Relaxed point defects in ThNd2Pt2 (R-3)

Each is one defect in a periodic cell, named by the atoms that it adds and removes. Nearby atoms may have rearranged, and its site needn't be the most stable one. Unless it was free, the lattice is the bulk crystal's, which may come from another functional.

One interstitial H atom (HNd6Pt6Th3), relaxed in r2SCAN with the lattice free:
16
Lattice="4.4211 2.5526 -11.7104 -4.4211 2.5526 -11.7104 0 0 17.5656" pbc="T T T"
Nd 1.192 3.264 -12.96
Th -4.383 2.553 -11.636
Pt 1.949 3.018 -9.955
Th -4.383 2.553 -8.158
Pt -1.619 3.164 -7.461
Nd 1.057 1.921 -7.105
Nd -2.21 2.631 -4.456
Pt 0.891 2.699 -4.1
H -4.383 2.553 -2.853
Pt -0.814 2.408 -1.606
Nd 2.288 2.476 -1.25
Nd -0.98 3.186 1.4
Pt 1.697 1.943 1.756
Th -4.383 2.553 2.452
Pt -1.872 2.088 4.249
Nd -1.115 1.843 7.255
